Relaxed structures: R-3m Sr3P2O8(0001) on P63mc ZnO(10-10)

2 cells of Sr3P2O8(0001) on 3 of ZnO(10-10), with [1-210] along [0001]; the film is strained by +4.4% and −3.0% in the plane and +0.0% along its normal. The learned potential PET-MAD placed the film on the substrate, for up to three pairs of terminations. DFT then relaxed up to 6 Å on each side of the interface, with the rest of the substrate held and the rest of the film rigid, and the same atoms of each slab alone.

The strained slab of R-3m Sr3P2O8(0001) alone (48 O, 12 P and 18 Sr atoms), relaxed in r2SCAN+rVV10:
78
Lattice="0 5.2019 0 -9.6961 0 0 0 0 32" pbc="T T F"
Sr -4.828 1.586 7.068
Sr -9.655 4.191 7.069
O -2.429 0.463 7.33
O -7.252 3.029 7.344
O -7.082 0.317 7.431
O -2.206 2.95 7.444
O -0.147 1.528 7.518
O -4.994 4.137 7.52
P -1.633 1.619 7.963
P -6.48 4.208 7.966
Sr -8.031 1.649 9.381
O -4.779 1.555 9.365
O -9.618 4.159 9.366
Sr -3.18 4.271 9.377
O -1.744 1.539 9.498
O -6.593 4.147 9.501
P -4.823 1.602 10.898
P -9.668 4.199 10.899
O -8.956 0.267 11.403
O -4.088 0.362 11.444
O -6.303 1.597 11.367
O -4.111 2.874 11.397
O -8.938 2.956 11.443
O -1.453 4.196 11.364
Sr -1.618 1.604 11.93
Sr -6.466 4.205 11.93
Sr -8.139 1.605 13.491
Sr -3.291 4.206 13.491
O -0.781 0.255 14.013
O -5.611 0.352 14.007
O -5.629 2.856 14.013
O -0.763 2.953 14.007
O -3.419 1.599 14.073
O -8.267 4.2 14.073
P -4.899 1.606 14.553
P -0.051 4.207 14.553
O -8.031 1.599 15.921
O -3.183 4.2 15.921
Sr -1.649 1.606 16.001
Sr -6.497 4.207 16.001
O -4.953 1.606 16.082
O -0.105 4.207 16.082
P -8.088 1.602 17.449
P -3.24 4.203 17.449
O -9.569 1.611 17.927
O -4.721 4.212 17.927
O -2.529 0.256 17.995
O -7.36 0.353 17.994
O -7.377 2.857 17.995
O -2.511 2.954 17.994
Sr -4.851 1.604 18.513
Sr -0.002 4.205 18.513
Sr -1.675 1.605 20.075
Sr -6.523 4.206 20.075
O -4.044 0.263 20.585
O -8.898 0.354 20.574
O -6.691 1.603 20.632
O -8.892 2.863 20.585
O -4.05 2.954 20.574
O -1.843 4.204 20.632
P -8.17 1.605 21.103
P -3.322 4.206 21.103
O -1.546 1.589 22.496
O -6.394 4.19 22.496
O -8.21 1.594 22.636
Sr -4.972 1.616 22.63
O -3.362 4.195 22.636
Sr -0.124 4.217 22.63
P -1.667 1.605 24.034
P -6.516 4.206 24.034
O -3.158 1.587 24.468
O -8.006 4.188 24.468
O -5.854 0.271 24.604
O -0.962 0.373 24.626
O -1.006 2.872 24.604
O -5.81 2.974 24.626
Sr -8.166 1.599 24.933
Sr -3.318 4.2 24.933
